Relaxed crystal structures

Zr3Ru3As2Se (P-62m), relaxed in r2SCAN:
{"group": "P-62m", "cell": {"a": 6.557, "c": 3.978}, "sites": [["Zr", "3f", 0.4156, 0, 0], ["Ru", "3g", 0.7518, 0, 0.5], ["Se", "1a", 0, 0, 0], ["As", "2d", "1/3", "2/3", 0.5]]}

Zr6TcSb2 (P-62m), relaxed in PBEsol:
{"group": "P-62m", "cell": {"a": 7.795, "c": 3.61}, "sites": [["Zr", "3f", 0.4044, 0, 0], ["Zr", "3g", 0.7513, 0, 0.5], ["Tc", "1a", 0, 0, 0], ["Sb", "2d", "1/3", "2/3", 0.5]]}

Hf3Zr3TcSb2 (P-62m), relaxed in PBEsol:
{"group": "P-62m", "cell": {"a": 7.747, "c": 3.617}, "sites": [["Zr", "3f", 0.4031, 0, 0], ["Hf", "3g", 0.7535, 0, 0.5], ["Tc", "1a", 0, 0, 0], ["Sb", "2d", "1/3", "2/3", 0.5]]}

Zr6TcAs2 (P-62m), relaxed in PBEsol:
{"group": "P-62m", "cell": {"a": 7.499, "c": 3.569}, "sites": [["Zr", "3f", 0.416, 0, 0], ["Zr", "3g", 0.7439, 0, 0.5], ["Tc", "1a", 0, 0, 0], ["As", "2d", "1/3", "2/3", 0.5]]}
